Relaxed structures from a DFT study of gaseous SnF2; name: tin difluoride

They can include metastable forms and fragments. An ion may have rearranged or come apart. Learned potentials proposed many of the starting structures.

The neutral form of SnF2 (2 F and 1 Sn atoms, singlet), relaxed in ωB97X-D3(BJ):
3
pbc="F F F"
Sn -0.777 0.34 0.174
F 0.415 0.528 -1.337
F 0.363 -0.868 1.163

The cation of SnF2 (2 F and 1 Sn atoms, charge +1, doublet), relaxed in ωB97X-D3(BJ):
3
pbc="F F F"
Sn -0.605 0.207 0.129
F 0.249 0.626 -1.483
F 0.356 -0.832 1.354

The anion of SnF2 (2 F and 1 Sn atoms, charge -1, doublet), relaxed in ωB97X-D3(BJ):
3
pbc="F F F"
Sn -0.811 0.381 0.164
F 0.452 0.481 -1.409
F 0.36 -0.861 1.245
